Relaxed structures from a DFT study of the etch step (*O)SiF3 + COF2(g) → *OCOF + SiF4(g) (COF2 breaking the last Si-O back bond; once the site has reacted with 2 HF) on α-cristobalite SiO2(101) with 4.9 single silanols per nm²

They can include metastable forms, forms that only their symmetry keeps from distorting, and reference structures, such as a clean host or a free molecule. Many lattices were held, and may come from another functional. Learned potentials proposed many of the starting structures, and made any amorphous part.

A slab (1 C, 1 F, 17 H, 64 O and 31 Si atoms), relaxed in r2SCAN+rVV10 with the first 40 atoms held:
114
Lattice="12.8567 0 0 -2.0524 12.6918 0 0 0 25" pbc="T T F"
H 7.08 2.814 6
H 3.353 5.987 6
H -0.375 9.16 6
H 8.755 12.333 6
H 1.73 0.184 6.474
H 10.859 3.357 6.474
H 7.132 6.53 6.474
H 3.405 9.703 6.474
O 5.86 1.102 7.332
O 2.133 4.275 7.332
O 11.262 7.448 7.332
O 7.535 10.621 7.332
Si 6.589 2.542 7.355
Si 2.862 5.715 7.355
Si -0.866 8.888 7.355
Si 8.264 12.061 7.355
Si 2.254 0.295 7.843
O 9.267 0.518 7.774
Si 11.383 3.467 7.843
O 5.539 3.691 7.774
Si 7.656 6.64 7.843
O 1.812 6.864 7.774
Si 3.929 9.813 7.843
O 10.941 10.037 7.774
O 0 2.816 7.898
O 9.129 5.989 7.898
O 5.402 9.162 7.898
O 1.675 12.335 7.898
Si 5.232 0.017 8.345
O 2.383 1.84 8.29
Si 1.505 3.19 8.345
O 11.512 5.013 8.29
Si 10.634 6.363 8.345
O 7.785 8.186 8.29
Si 6.907 9.536 8.345
O 4.058 11.358 8.29
O 7.806 2.577 8.414
O 4.078 5.75 8.414
O 0.351 8.923 8.414
O 9.481 12.096 8.414
Si 9.107 1.721 8.846
O 10.409 2.672 8.87
Si 5.378 4.892 8.852
O 6.679 5.849 8.861
Si 1.65 8.065 8.855
O 2.953 9.022 8.864
Si 10.777 11.237 8.85
O -0.774 12.189 8.864
O 1.541 3.877 9.802
O 10.669 7.046 9.804
O 6.931 10.157 9.831
O 5.271 0.597 9.856
O 5.2 4.291 10.338
O 10.53 10.675 10.341
O 8.934 1.137 10.363
O 1.455 7.498 10.355
H 5.385 11.993 10.922
O 0.133 2.21 11.214
Si 0.875 3.65 11.248
O 9.058 5.531 11.19
Si 9.953 6.879 11.234
Si 4.516 0.452 11.286
O 5.416 8.581 11.347
Si 6.211 9.984 11.27
O 1.636 11.744 11.282
O 3.514 1.714 11.478
O 8.998 8.139 11.541
O 5.161 11.216 11.452
O -0.175 4.836 11.561
Si 9.521 1.546 11.82
Si 5.67 4.535 11.871
Si 1.905 7.717 11.899
Si 11.03 10.892 11.865
O 9.62 3.129 12.028
O 10.933 0.867 12.139
O 7.153 3.94 12.131
O -0.388 10.192 12.052
O 5.762 6.111 12.195
O 3.368 7.097 12.159
O -1.63 12.461 12.205
Si 8.68 4.422 12.309
O 2.001 9.287 12.277
Si 12.506 1.174 12.366
O 2.029 3.698 12.381
O 11.099 6.809 12.374
Si 4.915 7.47 12.427
O 7.367 10.052 12.401
Si 1.135 10.647 12.361
O 5.536 0.569 12.533
H 4.155 12.571 12.635
Si 3.333 2.784 12.688
Si -0.436 5.942 12.723
Si 8.697 9.194 12.738
O 4.623 3.75 12.821
O 0.83 6.944 12.834
O 8.414 0.852 12.856
O 9.954 10.211 12.863
O -0.08 1.835 13.824
O 8.941 5.038 13.788
O 1.289 11.359 13.818
O 5.098 8.023 13.934
H 0.84 1.801 14.133
O 2.969 2.008 14.075
O -0.798 5.199 14.125
O 8.361 8.408 14.12
C 8.482 1.045 14.163
H 9.827 4.913 14.159
H 5.998 8.19 14.241
H 3.47 1.205 14.265
H -0.396 4.34 14.301
H 8.745 7.533 14.256
H 1.251 10.798 14.597
F 7.564 0.274 14.749
O 9.205 1.765 14.771

A slab (1 C, 1 F, 17 H, 64 O and 31 Si atoms), relaxed in r2SCAN+rVV10 with the first 40 atoms held:
114
Lattice="12.8567 0 0 -2.0524 12.6918 0 0 0 25" pbc="T T F"
H 7.08 2.814 6
H 3.353 5.987 6
H -0.375 9.16 6
H 8.755 12.333 6
H 1.73 0.184 6.474
H 10.859 3.357 6.474
H 7.132 6.53 6.474
H 3.405 9.703 6.474
O 5.86 1.102 7.332
O 2.133 4.275 7.332
O 11.262 7.448 7.332
O 7.535 10.621 7.332
Si 6.589 2.542 7.355
Si 2.862 5.715 7.355
Si -0.866 8.888 7.355
Si 8.264 12.061 7.355
Si 2.254 0.294 7.843
O 9.266 0.518 7.774
Si 11.383 3.467 7.843
O 5.539 3.691 7.774
Si 7.656 6.64 7.843
O 1.812 6.864 7.774
Si 3.929 9.813 7.843
O 10.942 10.037 7.774
O 0 2.816 7.898
O 9.129 5.989 7.898
O 5.402 9.162 7.898
O 1.675 12.335 7.898
Si 5.232 0.017 8.345
O 2.383 1.84 8.29
Si 1.505 3.19 8.345
O 11.512 5.013 8.29
Si 10.634 6.363 8.345
O 7.785 8.186 8.29
Si 6.907 9.536 8.345
O 4.058 11.358 8.29
O 7.806 2.577 8.414
O 4.078 5.75 8.414
O 0.351 8.923 8.414
O 9.48 12.096 8.414
Si 9.107 1.721 8.846
Si 10.777 11.237 8.85
O 10.409 2.673 8.871
Si 5.378 4.893 8.852
O 6.679 5.849 8.862
Si 1.651 8.065 8.855
O 2.954 9.022 8.865
O -0.774 12.189 8.865
O 1.539 3.877 9.803
O 10.664 7.044 9.806
O 6.933 10.159 9.83
O 5.271 0.598 9.855
O 5.2 4.292 10.339
O 10.533 10.668 10.338
O 8.938 1.132 10.361
O 1.456 7.498 10.355
H 5.384 11.996 10.945
O 0.128 2.218 11.22
O 9.065 5.527 11.203
Si 9.953 6.879 11.24
Si 4.515 0.454 11.284
Si 0.875 3.656 11.25
O 5.426 8.576 11.345
Si 6.212 9.984 11.268
O 1.634 11.748 11.282
O 3.514 1.718 11.475
O 5.151 11.206 11.45
O -0.17 4.846 11.566
O 8.997 8.138 11.551
Si 9.527 1.536 11.818
Si 5.673 4.533 11.872
Si 1.911 7.719 11.896
Si 11.036 10.892 11.86
O 9.62 3.118 12.032
O 10.939 0.859 12.138
O 7.154 3.935 12.13
O -0.383 10.189 12.051
O 5.766 6.107 12.199
O 3.373 7.097 12.156
O -1.619 12.461 12.188
Si 8.682 4.412 12.315
O 2.011 9.29 12.271
Si 12.512 1.17 12.366
O 2.029 3.7 12.384
O 11.102 6.816 12.377
Si 4.921 7.468 12.426
O 7.369 10.059 12.398
Si 1.14 10.646 12.358
O 5.534 0.571 12.533
H 4.141 12.564 12.646
Si 3.333 2.786 12.688
Si -0.43 5.953 12.726
Si 8.698 9.203 12.739
O 8.42 0.828 12.843
O 4.625 3.749 12.822
O 0.836 6.953 12.836
O 9.959 10.216 12.86
O -0.072 1.813 13.83
O 8.939 5.012 13.8
O 1.295 11.352 13.819
O 5.101 8.024 13.933
H 0.851 1.784 14.133
O 2.968 2.008 14.074
O -0.793 5.217 14.132
O 8.355 8.432 14.128
C 8.494 0.985 14.154
H 9.825 4.89 14.17
H 6.001 8.191 14.241
H 3.477 1.21 14.268
H -0.35 4.387 14.343
H 8.775 7.582 14.3
H 1.291 10.782 14.592
F 7.585 0.19 14.724
O 9.214 1.693 14.779

A slab (1 C, 1 F, 17 H, 64 O and 31 Si atoms), relaxed in r2SCAN+rVV10 with the first 40 atoms held:
114
Lattice="12.8567 0 0 -2.0524 12.6918 0 0 0 25" pbc="T T F"
H 7.08 2.814 6
H 3.353 5.987 6
H -0.375 9.16 6
H 8.755 12.333 6
H 1.73 0.184 6.474
H 10.859 3.357 6.474
H 7.132 6.53 6.474
H 3.405 9.703 6.474
O 5.86 1.102 7.332
O 2.133 4.275 7.332
O 11.262 7.448 7.332
O 7.535 10.621 7.332
Si 6.589 2.542 7.355
Si 2.862 5.715 7.355
Si -0.866 8.888 7.355
Si 8.264 12.061 7.355
Si 2.254 0.295 7.843
O 9.267 0.518 7.774
Si 11.383 3.467 7.843
O 5.539 3.691 7.774
Si 7.656 6.64 7.843
O 1.812 6.864 7.774
Si 3.929 9.813 7.843
O 10.941 10.037 7.774
O 0 2.816 7.898
O 9.129 5.989 7.898
O 5.402 9.162 7.898
O 1.675 12.335 7.898
Si 5.232 0.017 8.345
O 2.383 1.84 8.29
Si 1.505 3.19 8.345
O 11.512 5.013 8.29
Si 10.634 6.363 8.345
O 7.785 8.186 8.29
Si 6.907 9.536 8.345
O 4.058 11.358 8.29
O 7.806 2.577 8.414
O 4.078 5.75 8.414
O 0.351 8.923 8.414
O 9.481 12.096 8.414
Si 9.111 1.725 8.837
Si 10.778 11.237 8.848
O 10.409 2.681 8.869
Si 5.379 4.892 8.853
O 6.681 5.847 8.863
Si 1.65 8.065 8.854
O 2.953 9.019 8.865
O -0.775 12.191 8.865
O 1.525 3.863 9.81
O 10.649 7.027 9.815
O 6.918 10.159 9.83
O 5.258 0.598 9.857
O 8.964 1.147 10.348
O 5.205 4.291 10.341
O 10.542 10.657 10.335
O 1.445 7.492 10.351
O 0.105 2.195 11.231
O 9.11 5.451 11.225
Si 4.486 0.441 11.273
Si 0.857 3.632 11.254
Si 9.949 6.838 11.251
O 5.474 8.49 11.297
Si 6.191 9.939 11.261
O 1.632 11.721 11.278
O 3.466 1.701 11.427
O 5.05 11.061 11.507
H 5.34 11.981 11.461
O -0.19 4.82 11.573
O 8.966 8.074 11.575
Si 9.52 1.48 11.823
Si 5.662 4.5 11.883
Si 1.914 7.696 11.89
Si 11.036 10.867 11.86
O 7.146 3.906 12.147
O 3.377 7.073 12.129
O -0.381 10.171 12.068
O 10.931 0.812 12.165
O 9.587 3.041 12.16
O -1.621 12.435 12.199
O 5.756 6.063 12.253
O 2.01 9.262 12.281
Si 12.504 1.139 12.376
O 2.009 3.675 12.389
Si 8.673 4.372 12.354
O 11.106 6.806 12.384
Si 4.924 7.441 12.412
O 7.365 10.044 12.377
Si 1.146 10.621 12.359
O 5.467 0.614 12.547
O 8.367 0.681 12.722
Si 3.31 2.744 12.665
Si -0.431 5.936 12.727
Si 8.682 9.177 12.734
O 4.609 3.696 12.808
O 0.847 6.92 12.833
O 9.954 10.176 12.844
H 3.85 12.566 12.991
O -0.087 1.783 13.843
O 8.921 4.994 13.834
O 1.328 11.34 13.814
O 5.077 8.049 13.901
C 8.24 0.483 14.015
O 2.938 1.948 14.041
H 0.839 1.762 14.139
H 9.839 4.977 14.148
O -0.807 5.207 14.136
O 8.327 8.444 14.142
H 3.44 1.143 14.22
H 5.967 8.256 14.214
H 8.725 7.587 14.33
H -0.353 4.385 14.357
O 5.347 12.529 14.546
H 1.388 10.773 14.587
F 9.199 1.127 14.702
